Relaxed structures: Fm-3m Ni(111) on Pmc21 AlInN2(010) [wurtzite (10-10)]

7 cells of Ni(111) on 2 of AlInN2(010), with [2-31] along [10-1]; the film is strained by +1.3% and −4.5% in the plane and +1.7% along its normal. The learned potential PET-MAD placed the film on the substrate, for up to three pairs of terminations. DFT then relaxed up to 6 Å on each side of the interface, with the rest of the substrate held and the rest of the film rigid, and the same atoms of each slab alone.

The strained slab of Fm-3m Ni(111) alone (Ni42), relaxed in r2SCAN+rVV10:
42
Lattice="3.288 5.3682 0 -3.288 5.3682 0 0 0 24" pbc="T T F"
Ni -0.254 1.07 6.966
Ni -0.724 3.37 6.966
Ni 1.155 4.904 6.966
Ni -1.193 5.671 6.966
Ni 0.685 7.205 6.966
Ni -1.663 7.971 6.966
Ni 0.216 9.505 6.966
Ni 0.226 2.355 8.969
Ni 2.105 3.889 8.969
Ni -0.244 4.656 8.969
Ni -2.592 5.423 8.969
Ni 1.635 6.19 8.969
Ni -0.714 6.957 8.969
Ni 1.165 8.49 8.969
Ni -1.172 2.109 10.989
Ni 0.707 3.643 10.989
Ni -1.641 4.41 10.989
Ni 2.586 5.177 10.989
Ni 0.238 5.944 10.989
Ni -2.111 6.71 10.989
Ni -0.232 8.244 10.989
Ni -0.223 1.093 13.019
Ni -0.693 3.393 13.019
Ni 1.186 4.927 13.019
Ni -1.162 5.694 13.019
Ni 0.717 7.228 13.019
Ni -1.632 7.995 13.019
Ni 0.247 9.528 13.019
Ni 0.247 2.371 15.056
Ni 2.126 3.905 15.056
Ni -0.223 4.671 15.056
Ni -2.572 5.438 15.056
Ni 1.656 6.205 15.056
Ni -0.693 6.972 15.056
Ni 1.186 8.506 15.056
Ni -1.162 2.115 17.094
Ni 0.717 3.649 17.094
Ni -1.632 4.416 17.094
Ni 2.595 5.183 17.094
Ni 0.247 5.95 17.094
Ni -2.102 6.717 17.094
Ni -0.223 8.25 17.094
